Relaxed structures from a DFT study of interstitial H near the interface of pseudomorphic Al0.25Ga0.75N on GaN(0001)

They can include metastable forms and reference structures, such as a clean host or a free molecule. Learned potentials proposed many of the starting structures, and made any amorphous part.

A periodic cell (Al20Ga140HN160, charge +1), relaxed in r2SCAN:
321
Lattice="12.7344 0 0 0 11.0283 0 0 0 25.7721" pbc="T T T"
N 0.005 1.837 0.711
N 3.191 1.836 0.66
N 6.373 1.84 0.711
N 9.554 1.839 0.665
N 1.596 4.593 0.711
N 4.785 4.594 0.708
N 7.963 4.594 0.713
N 11.149 4.593 0.713
N 0.003 7.351 0.664
N 3.19 7.353 0.707
N 6.373 7.352 0.666
N 9.555 7.353 0.713
N 1.599 10.104 0.707
N 4.779 10.107 0.709
N 7.965 10.108 0.712
N 11.144 10.106 0.709
Ga 1.606 0.917 1.32
Ga 4.777 0.92 1.329
Ga 7.969 0.922 1.331
Ga 11.139 0.919 1.324
Ga 0.006 3.674 1.338
Ga 3.193 3.667 1.321
Ga 6.373 3.675 1.342
Ga 9.555 3.67 1.331
Ga 1.592 6.439 1.322
Ga 4.786 6.435 1.329
Ga 7.958 6.436 1.331
Ga 11.152 6.436 1.33
Ga 0.004 9.184 1.327
Ga 3.19 9.189 1.339
Ga 6.372 9.184 1.33
Ga 9.554 9.189 1.343
N 1.609 0.91 3.278
N 4.783 0.918 3.288
N 7.969 0.921 3.292
N 11.141 0.914 3.283
N 0.011 3.671 3.3
N 3.199 3.669 3.279
N 6.377 3.675 3.299
N 9.558 3.674 3.295
N 1.596 6.44 3.282
N 4.784 6.432 3.289
N 7.962 6.433 3.293
N 11.149 6.433 3.293
N 0.005 9.186 3.288
N 3.193 9.187 3.294
N 6.373 9.187 3.29
N 9.555 9.188 3.3
Ga 0.011 1.815 3.89
Ga 3.193 1.835 3.918
Ga 6.374 1.835 3.921
Ga 9.558 1.837 3.926
Ga 1.616 4.601 3.889
Ga 4.785 4.594 3.918
Ga 7.966 4.596 3.923
Ga 11.149 4.595 3.913
Ga 0.006 7.352 3.921
Ga 3.192 7.351 3.918
Ga 6.372 7.353 3.925
Ga 9.553 7.351 3.921
Ga 1.6 10.102 3.915
Ga 4.783 10.108 3.921
Ga 7.962 10.11 3.921
Ga 11.148 10.106 3.918
N 0.018 1.802 5.846
N 1.63 4.606 5.849
N 3.193 1.835 5.879
N 6.376 1.837 5.881
N 9.563 1.844 5.892
N 4.787 4.594 5.879
N 7.971 4.597 5.889
N 11.171 4.585 5.893
N 0.002 7.349 5.885
N 3.189 7.347 5.879
N 6.371 7.353 5.885
N 9.556 7.35 5.886
N 1.6 10.095 5.875
N 4.781 10.108 5.881
N 7.963 10.114 5.882
N 11.149 10.108 5.881
Ga 0.066 3.646 6.375
Ga 1.611 0.898 6.501
Ga 4.785 0.916 6.513
Ga 7.965 0.923 6.516
Ga 11.153 0.915 6.507
Ga 3.2 3.672 6.507
Ga 6.373 3.673 6.508
Ga 9.563 3.683 6.505
Ga 1.598 6.436 6.505
Ga 4.78 6.431 6.513
Ga 7.96 6.437 6.515
Ga 11.148 6.431 6.502
Ga 0.005 9.19 6.513
Ga 3.193 9.183 6.511
Ga 6.371 9.193 6.515
Ga 9.553 9.196 6.506
N 0.116 3.534 8.367
H 11.834 3.61 8.37
N 1.631 0.874 8.461
N 4.782 0.918 8.471
N 7.967 0.941 8.476
N 11.151 0.928 8.472
N 3.158 3.675 8.469
N 6.346 3.673 8.47
N 9.547 3.697 8.486
N 1.573 6.432 8.468
N 4.77 6.428 8.471
N 7.952 6.441 8.479
N 11.118 6.495 8.474
N 3.193 9.172 8.472
N 6.368 9.197 8.473
N 9.54 9.227 8.468
N 12.733 9.195 8.473
Ga 0.054 1.719 9.129
Ga 3.193 1.832 9.109
Ga 6.364 1.837 9.116
Ga 9.558 1.838 9.128
Ga 1.597 4.62 9.12
Ga 4.754 4.595 9.111
Ga 7.895 4.606 9.118
Ga 3.183 7.344 9.112
Ga 0.004 7.373 9.124
Ga 6.351 7.361 9.112
Ga 9.501 7.426 9.118
Ga 1.61 10.081 9.114
Ga 4.775 10.109 9.112
Ga 7.945 10.134 9.114
Ga 11.142 10.114 9.114
Ga 10.807 4.855 9.303
N -0.001 1.833 11.065
N 3.179 1.84 11.059
N 6.362 1.84 11.069
N 9.549 1.846 11.073
N 1.572 4.598 11.058
N 4.759 4.598 11.065
N 7.95 4.601 11.07
N 11.109 4.624 11.131
N 3.173 7.347 11.066
N 6.358 7.356 11.063
N 9.541 7.36 11.072
N 12.726 7.359 11.07
N 1.587 10.111 11.068
N 4.771 10.113 11.067
N 7.949 10.118 11.068
N 11.14 10.116 11.068
Ga 1.599 0.917 11.721
Ga 4.769 0.921 11.713
Ga 7.95 0.923 11.719
Ga 11.136 0.921 11.722
Ga 3.173 3.674 11.71
Ga 6.348 3.678 11.706
Ga 12.73 3.671 11.699
Ga 1.583 6.439 11.719
Ga 4.768 6.436 11.713
Ga 7.944 6.443 11.72
Ga 3.181 9.189 11.703
Ga 6.359 9.193 11.713
Ga 9.541 9.207 11.71
Ga 12.733 9.2 11.719
Ga 9.51 3.661 11.757
Ga 11.139 6.486 11.767
N 6.358 3.681 13.646
N 12.721 3.68 13.637
N 3.178 9.192 13.645
N 9.544 9.197 13.649
N 1.617 0.941 13.67
N 4.738 0.941 13.667
N 7.984 0.942 13.671
N 11.106 0.941 13.672
N 3.172 3.644 13.664
N 9.538 3.643 13.69
N 1.552 6.453 13.67
N 4.799 6.454 13.667
N 7.922 6.455 13.672
N 11.166 6.464 13.696
N 6.362 9.158 13.668
N 12.729 9.159 13.672
Al 3.179 1.842 14.278
Ga 6.36 1.842 14.294
Al 9.543 1.837 14.29
Ga 12.729 1.842 14.294
Ga 1.583 4.598 14.292
Ga 4.765 4.599 14.292
Ga 7.943 4.602 14.304
Ga 11.136 4.599 14.301
Al 0 7.362 14.292
Ga 3.179 7.355 14.293
Al 6.359 7.357 14.28
Ga 9.536 7.363 14.307
Ga 1.589 10.112 14.295
Ga 4.769 10.113 14.292
Ga 7.951 10.114 14.295
Ga 11.137 10.113 14.298
N 3.18 1.842 16.167
N 9.547 1.84 16.175
N 6.363 1.877 16.244
N 12.73 1.878 16.243
N 1.554 4.579 16.242
N 4.8 4.58 16.242
N 7.921 4.581 16.25
N 11.169 4.581 16.247
N 3.179 7.39 16.243
N 6.362 7.355 16.169
N 12.732 7.357 16.176
N 1.619 10.095 16.245
N 4.74 10.094 16.243
N 7.985 10.095 16.245
N 11.108 10.095 16.247
N 9.544 7.393 16.252
Al 3.18 9.193 16.848
Ga 1.595 0.926 16.853
Ga 4.765 0.925 16.853
Ga 7.96 0.925 16.856
Ga 11.133 0.926 16.857
Ga 3.178 3.671 16.853
Al 6.36 3.679 16.851
Ga 9.545 3.672 16.857
Al 12.73 3.679 16.852
Ga 1.583 6.439 16.856
Ga 4.777 6.439 16.853
Ga 7.946 6.441 16.859
Ga 11.145 6.441 16.857
Ga 6.362 9.186 16.854
Al 9.546 9.196 16.853
Ga 12.732 9.188 16.858
N 6.364 3.678 18.738
N 12.732 3.678 18.738
N 3.181 9.192 18.736
N 9.548 9.193 18.74
N 1.623 0.941 18.805
N 4.74 0.94 18.805
N 7.989 0.94 18.808
N 11.108 0.94 18.808
N 3.181 3.64 18.805
N 9.548 3.64 18.808
N 1.557 6.453 18.807
N 4.806 6.454 18.806
N 7.923 6.455 18.809
N 11.173 6.455 18.808
N 6.365 9.154 18.806
N 12.732 9.155 18.809
Al 3.182 1.84 19.411
Ga 6.365 1.847 19.414
Al 9.549 1.84 19.413
Ga 12.733 1.847 19.415
Ga 1.584 4.593 19.415
Ga 4.779 4.594 19.413
Ga 7.95 4.594 19.415
Ga 11.146 4.594 19.415
Ga 3.182 7.361 19.413
Al 6.365 7.355 19.413
Ga 9.549 7.362 19.415
Al 12.733 7.354 19.413
Ga 1.597 10.108 19.413
Ga 4.768 10.108 19.413
Ga 7.962 10.108 19.415
Ga 11.135 10.108 19.416
N 3.184 1.839 21.298
N 9.551 1.839 21.3
N 0 7.353 21.299
N 6.367 7.354 21.299
N 0 1.877 21.37
N 6.368 1.877 21.369
N 1.559 4.577 21.369
N 4.809 4.577 21.369
N 7.926 4.577 21.37
N 11.176 4.577 21.37
N 3.184 7.391 21.368
N 9.551 7.391 21.37
N 1.625 10.091 21.368
N 4.743 10.091 21.368
N 7.992 10.091 21.37
N 11.11 10.091 21.37
Ga 1.599 0.924 21.972
Ga 4.77 0.923 21.971
Ga 7.966 0.924 21.973
Ga 11.136 0.924 21.973
Al 0 3.677 21.974
Ga 3.184 3.67 21.972
Al 6.368 3.677 21.973
Ga 9.551 3.67 21.973
Ga 1.586 6.438 21.972
Ga 4.783 6.438 21.972
Ga 7.953 6.438 21.973
Ga 11.149 6.438 21.973
Ga 0 9.184 21.971
Al 3.185 9.191 21.972
Ga 6.367 9.184 21.973
Al 9.551 9.191 21.974
N 1.629 0.939 23.928
N 4.745 0.939 23.927
N 7.996 0.939 23.929
N 11.11 0.939 23.93
N 3.187 3.636 23.928
N 9.553 3.636 23.93
N 0.002 3.676 23.867
N 6.371 3.676 23.866
N 1.56 6.453 23.929
N 4.814 6.454 23.928
N 7.927 6.453 23.93
N 11.179 6.453 23.93
N 0.002 9.15 23.927
N 3.187 9.19 23.864
N 6.37 9.15 23.929
N 9.552 9.19 23.866
Ga 0.003 1.842 24.527
Al 3.188 1.837 24.533
Ga 6.37 1.842 24.528
Al 9.553 1.839 24.537
Ga 1.591 4.593 24.527
Ga 4.783 4.594 24.526
Ga 7.958 4.593 24.529
Ga 11.149 4.593 24.529
Al 0.002 7.352 24.536
Ga 3.188 7.357 24.525
Al 6.37 7.353 24.538
Ga 9.553 7.356 24.529
Ga 1.598 10.106 24.525
Ga 4.775 10.107 24.527
Ga 7.965 10.107 24.529
Ga 11.141 10.106 24.527

A periodic cell (Al20Ga140HN160, charge -1), relaxed in r2SCAN:
321
Lattice="12.7344 0 0 0 11.0283 0 0 0 25.7721" pbc="T T T"
N 3.179 1.833 0.657
N 6.364 1.832 0.704
N 9.546 1.834 0.665
N 12.729 1.832 0.704
N 1.583 4.591 0.7
N 4.775 4.591 0.7
N 7.957 4.595 0.704
N 11.136 4.595 0.704
N 9.546 7.35 0.714
N 3.179 7.356 0.701
N 6.366 7.351 0.66
N 12.727 7.351 0.66
N 1.584 10.11 0.706
N 4.774 10.11 0.706
N 7.956 10.103 0.713
N 11.136 10.103 0.713
Ga 1.594 0.923 1.344
Ga 4.764 0.923 1.344
Ga 7.96 0.917 1.343
Ga 11.133 0.917 1.343
Ga 3.179 3.667 1.331
Ga 6.369 3.67 1.339
Ga 9.546 3.667 1.341
Ga 12.724 3.67 1.339
Ga 1.581 6.435 1.331
Ga 4.777 6.435 1.332
Ga 7.947 6.434 1.347
Ga 11.146 6.435 1.347
Ga 3.179 9.197 1.341
Ga 6.361 9.179 1.347
Ga 12.732 9.179 1.347
Ga 9.546 9.185 1.358
N 1.592 0.928 3.295
N 4.766 0.928 3.295
N 7.958 0.91 3.294
N 11.135 0.91 3.294
N 3.179 3.675 3.271
N 6.38 3.664 3.274
N 9.546 3.667 3.291
N 12.713 3.664 3.274
N 1.586 6.433 3.272
N 4.771 6.433 3.272
N 7.948 6.433 3.299
N 11.145 6.433 3.299
N 0 9.181 3.299
N 3.179 9.211 3.276
N 6.358 9.181 3.299
N 9.546 9.182 3.305
Ga 6.365 1.835 3.934
Ga 9.546 1.831 3.94
Ga 12.728 1.835 3.934
Ga 1.575 4.586 3.905
Ga 4.783 4.586 3.906
Ga 7.955 4.591 3.934
Ga 11.137 4.591 3.934
Ga 9.546 7.343 3.943
Ga 3.179 7.368 3.907
Ga 1.589 10.116 3.938
Ga 4.769 10.116 3.938
Ga 7.951 10.099 3.941
Ga 11.142 10.099 3.941
Ga 3.179 1.857 3.961
Ga 0.012 7.341 3.962
Ga 6.346 7.341 3.962
N 1.514 4.552 5.817
N 4.845 4.552 5.817
N 3.179 7.44 5.819
N 6.378 1.824 5.887
N 9.546 1.827 5.892
N 12.715 1.824 5.887
N 3.179 1.882 5.909
N 7.97 4.591 5.887
N 11.123 4.591 5.887
N 0.03 7.331 5.91
N 6.328 7.33 5.91
N 9.546 7.34 5.895
N 1.58 10.134 5.89
N 4.778 10.134 5.89
N 7.953 10.092 5.893
N 11.14 10.092 5.893
Ga 1.596 0.944 6.527
Ga 4.762 0.944 6.527
Ga 7.954 0.902 6.526
Ga 11.138 0.902 6.526
Ga 6.38 3.665 6.511
Ga 9.546 3.671 6.527
Ga 12.712 3.665 6.511
Ga 7.934 6.43 6.526
Ga 11.158 6.43 6.526
Ga 0.011 9.171 6.526
Ga 3.179 9.217 6.511
Ga 6.347 9.171 6.526
Ga 9.546 9.176 6.528
Ga 3.179 3.801 6.558
Ga 1.695 6.371 6.558
Ga 4.662 6.37 6.559
H 3.179 5.513 7.188
N 1.583 0.908 8.488
N 4.775 0.908 8.487
N 7.956 0.919 8.484
N 11.137 0.919 8.484
N 3.179 3.626 8.54
N 6.361 3.674 8.48
N 9.546 3.674 8.485
N 12.732 3.675 8.48
N 7.961 6.431 8.486
N 11.131 6.431 8.486
N 1.546 6.454 8.54
N 4.812 6.455 8.54
N 3.179 9.185 8.48
N 6.37 9.193 8.486
N 9.546 9.188 8.489
N 12.722 9.193 8.486
Ga -0.001 1.837 9.114
Ga 3.179 1.812 9.132
Ga 6.359 1.837 9.114
Ga 9.546 1.838 9.113
Ga 1.599 4.599 9.118
Ga 4.76 4.599 9.119
Ga 7.951 4.594 9.114
Ga 11.141 4.594 9.114
Ga 3.179 7.337 9.118
Ga 9.546 7.346 9.116
Ga 6.382 7.36 9.132
Ga 12.711 7.36 9.131
Ga 1.585 10.1 9.113
Ga 4.773 10.1 9.113
Ga 7.954 10.112 9.117
Ga 11.139 10.112 9.117
N 3.179 1.821 11.092
N 6.363 1.833 11.078
N 9.546 1.837 11.072
N 12.73 1.833 11.078
N 1.588 4.592 11.087
N 4.771 4.592 11.087
N 7.957 4.594 11.078
N 11.136 4.594 11.078
N 3.179 7.349 11.087
N 9.546 7.348 11.08
N 6.375 7.356 11.092
N 12.718 7.356 11.092
N 1.583 10.105 11.079
N 4.775 10.105 11.079
N 7.954 10.111 11.079
N 11.139 10.111 11.079
Ga 1.586 0.912 11.715
Ga 4.772 0.912 11.715
Ga 7.957 0.919 11.71
Ga 11.136 0.919 11.71
Ga 3.179 3.667 11.707
Ga 6.362 3.674 11.7
Ga 9.546 3.673 11.709
Ga 12.731 3.674 11.7
Ga 1.583 6.433 11.707
Ga 4.776 6.433 11.707
Ga 7.957 6.431 11.717
Ga 11.136 6.431 11.717
Ga 3.179 9.187 11.701
Ga 6.365 9.189 11.717
Ga 9.546 9.188 11.7
Ga 12.727 9.189 11.717
N 1.616 0.933 13.68
N 4.743 0.933 13.68
N 7.987 0.935 13.675
N 11.106 0.935 13.675
N 3.179 3.637 13.677
N 9.546 3.637 13.674
N 6.364 3.673 13.653
N 12.728 3.673 13.653
N 1.555 6.449 13.677
N 4.803 6.449 13.677
N 7.926 6.447 13.681
N 11.167 6.447 13.681
N 3.179 9.19 13.654
N 6.364 9.154 13.681
N 9.546 9.188 13.652
N 12.729 9.154 13.681
Al 3.179 1.835 14.273
Ga 6.364 1.836 14.288
Al 9.547 1.836 14.274
Ga 12.729 1.836 14.288
Ga 1.588 4.593 14.284
Ga 4.771 4.593 14.284
Ga 7.955 4.591 14.288
Ga 11.138 4.591 14.288
Ga 3.179 7.349 14.284
Al 6.363 7.35 14.274
Al 12.73 7.35 14.274
Ga 9.546 7.35 14.29
Ga 1.588 10.106 14.29
Ga 4.771 10.106 14.29
Ga 7.956 10.108 14.288
Ga 11.137 10.108 14.288
N 3.179 1.835 16.17
N 9.547 1.836 16.17
N 6.364 1.871 16.247
N 12.73 1.871 16.247
N 1.556 4.574 16.245
N 4.803 4.574 16.245
N 7.924 4.574 16.247
N 11.169 4.574 16.247
N 6.364 7.35 16.171
N 12.73 7.35 16.171
N 3.179 7.385 16.245
N 9.547 7.386 16.248
N 1.619 10.088 16.248
N 4.74 10.088 16.248
N 7.986 10.09 16.247
N 11.107 10.089 16.247
Ga 1.594 0.92 16.847
Ga 4.765 0.92 16.847
Ga 7.961 0.92 16.848
Ga 11.132 0.92 16.848
Ga 3.179 3.667 16.845
Al 6.363 3.674 16.843
Ga 9.546 3.666 16.848
Al 12.73 3.674 16.843
Ga 1.582 6.434 16.845
Ga 4.777 6.434 16.845
Ga 7.949 6.434 16.847
Ga 11.144 6.434 16.847
Al 3.179 9.187 16.843
Ga 6.363 9.181 16.847
Al 9.546 9.188 16.845
Ga 12.729 9.181 16.847
N 6.363 3.674 18.735
N 12.73 3.674 18.735
N 3.179 9.188 18.735
N 9.546 9.188 18.736
N 1.62 0.936 18.804
N 4.738 0.936 18.804
N 7.988 0.936 18.805
N 11.105 0.935 18.805
N 3.179 3.636 18.803
N 9.546 3.635 18.805
N 1.554 6.45 18.803
N 4.804 6.45 18.803
N 7.922 6.45 18.805
N 11.171 6.45 18.805
N 6.364 9.149 18.805
N 12.729 9.149 18.805
Al 3.179 1.836 19.406
Ga 6.363 1.842 19.408
Al 9.547 1.835 19.409
Ga 12.73 1.842 19.408
Ga 1.582 4.589 19.407
Ga 4.777 4.59 19.407
Ga 7.949 4.589 19.409
Ga 11.144 4.589 19.409
Al 6.363 7.35 19.407
Al 12.73 7.35 19.407
Ga 3.179 7.356 19.408
Ga 9.547 7.356 19.409
Ga 1.593 10.103 19.408
Ga 4.766 10.103 19.408
Ga 7.961 10.104 19.41
Ga 11.132 10.103 19.41
N 3.179 1.835 21.293
N 9.547 1.835 21.296
N 6.364 7.35 21.294
N 12.73 7.35 21.294
N 6.364 1.873 21.364
N 12.729 1.873 21.364
N 1.554 4.573 21.363
N 4.805 4.574 21.363
N 7.922 4.574 21.365
N 11.171 4.574 21.365
N 3.179 7.388 21.364
N 9.547 7.388 21.365
N 1.62 10.088 21.364
N 4.739 10.087 21.364
N 7.988 10.088 21.366
N 11.105 10.087 21.366
Ga 1.594 0.92 21.97
Ga 4.765 0.92 21.97
Ga 7.962 0.919 21.973
Ga 11.131 0.919 21.973
Ga 3.179 3.666 21.969
Al 6.364 3.673 21.971
Ga 9.546 3.665 21.971
Al 12.729 3.673 21.971
Ga 1.581 6.435 21.97
Ga 4.778 6.435 21.97
Ga 7.949 6.435 21.971
Ga 11.144 6.435 21.971
Al 3.179 9.188 21.971
Ga 6.363 9.18 21.971
Al 9.546 9.187 21.974
Ga 12.73 9.18 21.971
N 1.622 0.937 23.921
N 4.736 0.937 23.921
N 7.991 0.935 23.925
N 11.102 0.935 23.925
N 3.179 3.633 23.921
N 9.546 3.632 23.924
N 6.365 3.673 23.86
N 12.728 3.673 23.86
N 1.551 6.452 23.922
N 4.807 6.452 23.922
N 7.921 6.452 23.924
N 11.172 6.452 23.924
N 6.364 9.148 23.924
N 12.729 9.148 23.924
N 3.179 9.191 23.86
N 9.546 9.187 23.865
Al 3.179 1.835 24.537
Ga 6.363 1.838 24.531
Al 9.546 1.835 24.542
Ga 12.73 1.838 24.531
Ga 1.583 4.59 24.528
Ga 4.776 4.59 24.528
Ga 7.952 4.591 24.531
Ga 11.141 4.592 24.531
Ga 3.179 7.356 24.529
Al 6.364 7.351 24.54
Ga 9.546 7.353 24.538
Al 12.729 7.351 24.54
Ga 1.589 10.106 24.532
Ga 4.769 10.106 24.532
Ga 7.959 10.103 24.537
Ga 11.134 10.103 24.537

A periodic cell (Al20Ga140HN160, charge -1), relaxed in r2SCAN:
321
Lattice="12.7344 0 0 0 11.0283 0 0 0 25.7721" pbc="T T T"
N 3.187 1.84 0.654
N 6.372 1.846 0.704
N 9.547 1.844 0.659
N 12.732 1.841 0.7
N 1.591 4.601 0.7
N 4.78 4.598 0.705
N 7.958 4.595 0.714
N 11.142 4.598 0.705
N 3.189 7.361 0.705
N 6.368 7.352 0.667
N 9.551 7.354 0.713
N 12.73 7.359 0.66
N 1.594 10.109 0.702
N 4.775 10.106 0.704
N 7.961 10.109 0.71
N 11.14 10.106 0.704
Ga 1.597 0.924 1.33
Ga 4.776 0.921 1.327
Ga 7.965 0.924 1.341
Ga 11.132 0.921 1.327
Ga -0.001 3.68 1.343
Ga 3.185 3.674 1.331
Ga 9.554 3.673 1.347
Ga 1.587 6.448 1.329
Ga 4.779 6.436 1.347
Ga 7.954 6.436 1.346
Ga 11.15 6.436 1.347
Ga 0.002 9.19 1.344
Ga 6.367 9.184 1.343
Ga 6.365 3.679 1.359
Ga 3.182 9.196 1.356
Ga 9.551 9.19 1.354
N 1.594 0.926 3.271
N 4.791 0.913 3.267
N 7.961 0.918 3.291
N 11.124 0.913 3.266
N 0.002 3.679 3.279
N 3.183 3.677 3.272
N 6.362 3.679 3.306
N 9.556 3.677 3.299
N 4.773 6.432 3.299
N 7.957 6.431 3.297
N 11.149 6.432 3.299
N 1.59 6.46 3.269
N 0.003 9.201 3.295
N 3.181 9.203 3.302
N 6.369 9.183 3.294
N 9.55 9.185 3.301
Ga 3.197 1.834 3.909
Ga 6.367 1.837 3.934
Ga 9.551 1.838 3.937
Ga 12.721 1.833 3.905
Ga 1.593 4.617 3.906
Ga 7.96 4.592 3.943
Ga 6.365 7.346 3.943
Ga 9.554 7.346 3.94
Ga 0.003 7.364 3.941
Ga 3.181 7.363 3.937
Ga 4.779 10.113 3.934
Ga 7.958 10.108 3.936
Ga 11.141 10.113 3.934
Ga 4.758 4.589 3.959
Ga 11.159 4.589 3.959
Ga 1.591 10.134 3.958
N 3.258 1.8 5.819
N 12.66 1.799 5.816
N 1.593 4.688 5.818
N 6.382 1.838 5.887
N 9.536 1.839 5.888
N 4.741 4.579 5.908
N 7.96 4.588 5.895
N 11.178 4.578 5.908
N 6.366 7.34 5.895
N 9.553 7.339 5.893
N 3.191 7.382 5.89
N 12.728 7.382 5.891
N 4.791 10.1 5.887
N 7.959 10.103 5.89
N 11.128 10.1 5.887
N 1.592 10.159 5.907
Ga 4.794 0.912 6.511
Ga 7.959 0.918 6.526
Ga 11.125 0.912 6.511
Ga 6.347 3.678 6.526
Ga 9.571 3.679 6.526
Ga 4.76 6.418 6.526
Ga 7.96 6.424 6.528
Ga 11.158 6.418 6.526
Ga 1.592 6.464 6.511
Ga 0.009 9.221 6.527
Ga 3.175 9.221 6.527
Ga 6.368 9.179 6.526
Ga 9.551 9.178 6.526
Ga 1.591 1.049 6.558
Ga 0.108 3.618 6.558
Ga 3.077 3.62 6.558
H 1.59 2.762 7.187
N 1.592 0.873 8.54
N 4.774 0.922 8.477
N 7.959 0.922 8.485
N 11.145 0.922 8.477
N 3.225 3.702 8.539
N 6.374 3.678 8.488
N 9.544 3.679 8.486
N 12.693 3.702 8.543
N 1.592 6.432 8.478
N 4.783 6.441 8.486
N 7.959 6.436 8.487
N 11.135 6.44 8.486
N 3.188 9.184 8.49
N 6.369 9.195 8.484
N 9.549 9.195 8.486
N 12.73 9.184 8.487
Ga 0.01 1.845 9.119
Ga 3.174 1.846 9.116
Ga 6.363 1.84 9.114
Ga 9.555 1.841 9.112
Ga 1.593 4.587 9.118
Ga 4.793 4.608 9.133
Ga 7.96 4.596 9.116
Ga 11.123 4.608 9.134
Ga -0.001 7.347 9.111
Ga 3.185 7.346 9.113
Ga 6.368 7.359 9.114
Ga 9.55 7.357 9.117
Ga 1.591 10.089 9.134
Ga 4.773 10.115 9.114
Ga 7.958 10.115 9.115
Ga 11.148 10.115 9.114
N 3.186 1.839 11.082
N 6.368 1.838 11.078
N 9.551 1.841 11.072
N 12.732 1.836 11.087
N 1.594 4.601 11.087
N 4.785 4.605 11.097
N 7.962 4.599 11.079
N 11.129 4.605 11.097
N 3.186 7.349 11.078
N 6.369 7.357 11.073
N 9.549 7.355 11.079
N 12.733 7.351 11.073
N 1.59 10.099 11.097
N 4.778 10.113 11.078
N 7.957 10.115 11.077
N 11.145 10.113 11.078
Ga 1.593 0.918 11.707
Ga 4.774 0.922 11.711
Ga 7.961 0.924 11.709
Ga 11.142 0.922 11.711
Ga 3.187 3.678 11.707
Ga 6.371 3.678 11.706
Ga 9.547 3.676 11.717
Ga 12.731 3.68 11.696
Ga 1.59 6.436 11.711
Ga 4.78 6.439 11.716
Ga 7.958 6.437 11.711
Ga 11.142 6.439 11.716
Ga 3.186 9.188 11.704
Ga 6.368 9.193 11.71
Ga 9.551 9.195 11.699
Ga 12.732 9.186 11.715
N 1.623 0.938 13.676
N 4.747 0.938 13.677
N 7.99 0.939 13.674
N 11.11 0.938 13.677
N 3.185 3.643 13.677
N 9.549 3.641 13.681
N -0.001 3.679 13.652
N 6.37 3.677 13.657
N 1.561 6.455 13.678
N 4.808 6.456 13.68
N 7.928 6.453 13.676
N 11.173 6.456 13.681
N 3.186 9.191 13.656
N 6.368 9.157 13.675
N 9.55 9.193 13.651
N 12.732 9.155 13.68
Ga 0.001 1.841 14.284
Al 3.184 1.841 14.272
Ga 6.368 1.84 14.288
Al 9.551 1.839 14.276
Ga 1.592 4.597 14.284
Ga 4.776 4.597 14.285
Ga 7.959 4.598 14.29
Ga 11.143 4.597 14.286
Al 0 7.354 14.278
Ga 3.184 7.354 14.289
Al 6.368 7.356 14.276
Ga 9.55 7.356 14.288
Ga 1.592 10.111 14.284
Ga 4.777 10.111 14.288
Ga 7.96 10.112 14.286
Ga 11.142 10.112 14.287
N 3.185 1.84 16.169
N 9.551 1.84 16.172
N 0 1.876 16.245
N 6.368 1.876 16.247
N 1.561 4.579 16.245
N 4.807 4.58 16.246
N 7.928 4.58 16.248
N 11.173 4.58 16.246
N 0.001 7.354 16.173
N 3.184 7.39 16.248
N 6.369 7.355 16.172
N 9.551 7.391 16.247
N 1.623 10.093 16.245
N 4.745 10.094 16.247
N 7.99 10.094 16.245
N 11.111 10.094 16.247
Ga 1.598 0.925 16.844
Ga 4.77 0.925 16.846
Ga 7.965 0.925 16.848
Ga 11.137 0.925 16.846
Al 0 3.678 16.841
Ga 3.184 3.672 16.845
Al 6.367 3.679 16.843
Ga 9.551 3.672 16.847
Ga 1.586 6.438 16.847
Ga 4.782 6.439 16.847
Ga 7.954 6.44 16.848
Ga 11.149 6.439 16.847
Ga 0 9.186 16.846
Al 3.184 9.193 16.843
Ga 6.368 9.186 16.848
Al 9.551 9.193 16.844
N 0 3.679 18.734
N 6.368 3.679 18.735
N 3.184 9.193 18.735
N 9.551 9.193 18.735
N 1.625 0.941 18.803
N 4.743 0.941 18.804
N 7.993 0.94 18.805
N 11.11 0.941 18.804
N 3.184 3.64 18.803
N 9.551 3.64 18.804
N 1.559 6.455 18.804
N 4.81 6.455 18.804
N 7.926 6.455 18.805
N 11.176 6.455 18.804
N 0 9.155 18.804
N 6.368 9.154 18.805
Ga 0.001 1.847 19.407
Al 3.184 1.841 19.406
Ga 6.368 1.847 19.408
Al 9.551 1.841 19.407
Ga 1.587 4.594 19.408
Ga 4.782 4.594 19.408
Ga 7.954 4.594 19.409
Ga 11.149 4.594 19.408
Al 0 7.354 19.407
Ga 3.184 7.361 19.408
Al 6.368 7.354 19.408
Ga 9.551 7.361 19.409
Ga 1.598 10.109 19.407
Ga 4.77 10.108 19.408
Ga 7.965 10.108 19.41
Ga 11.137 10.108 19.408
N 3.185 1.841 21.293
N 9.551 1.841 21.294
N 0 7.354 21.294
N 6.369 7.354 21.296
N 0 1.879 21.363
N 6.368 1.879 21.364
N 1.559 4.579 21.364
N 4.809 4.579 21.364
N 7.926 4.579 21.365
N 11.176 4.579 21.364
N 3.185 7.393 21.363
N 9.551 7.393 21.365
N 1.625 10.093 21.362
N 4.744 10.092 21.364
N 7.992 10.092 21.365
N 11.109 10.092 21.364
Ga 1.599 0.925 21.969
Ga 4.77 0.925 21.97
Ga 7.966 0.925 21.971
Ga 11.136 0.925 21.97
Al 0 3.679 21.97
Ga 3.184 3.671 21.97
Al 6.368 3.679 21.971
Ga 9.551 3.672 21.971
Ga 1.586 6.44 21.971
Ga 4.783 6.44 21.971
Ga 7.953 6.439 21.974
Ga 11.149 6.44 21.971
Ga 0 9.185 21.969
Al 3.184 9.193 21.97
Ga 6.368 9.184 21.973
Al 9.551 9.192 21.973
N 1.627 0.941 23.92
N 4.743 0.941 23.923
N 7.994 0.94 23.923
N 11.106 0.941 23.923
N 3.185 3.639 23.921
N 9.55 3.639 23.923
N -0.001 3.68 23.858
N 6.369 3.68 23.86
N 1.557 6.458 23.923
N 4.812 6.456 23.923
N 7.925 6.455 23.928
N 11.177 6.457 23.923
N 0 9.153 23.921
N 3.184 9.193 23.858
N 6.369 9.15 23.925
N 9.55 9.191 23.862
Ga 0 1.845 24.528
Al 3.185 1.841 24.536
Ga 6.369 1.847 24.531
Al 9.55 1.842 24.539
Ga 1.588 4.597 24.528
Ga 4.781 4.596 24.532
Ga 7.955 4.594 24.537
Ga 11.146 4.596 24.532
Al -0.001 7.356 24.539
Ga 3.186 7.361 24.532
Al 6.368 7.353 24.544
Ga 9.552 7.358 24.537
Ga 1.596 10.108 24.529
Ga 4.772 10.107 24.531
Ga 7.963 10.109 24.534
Ga 11.139 10.107 24.53
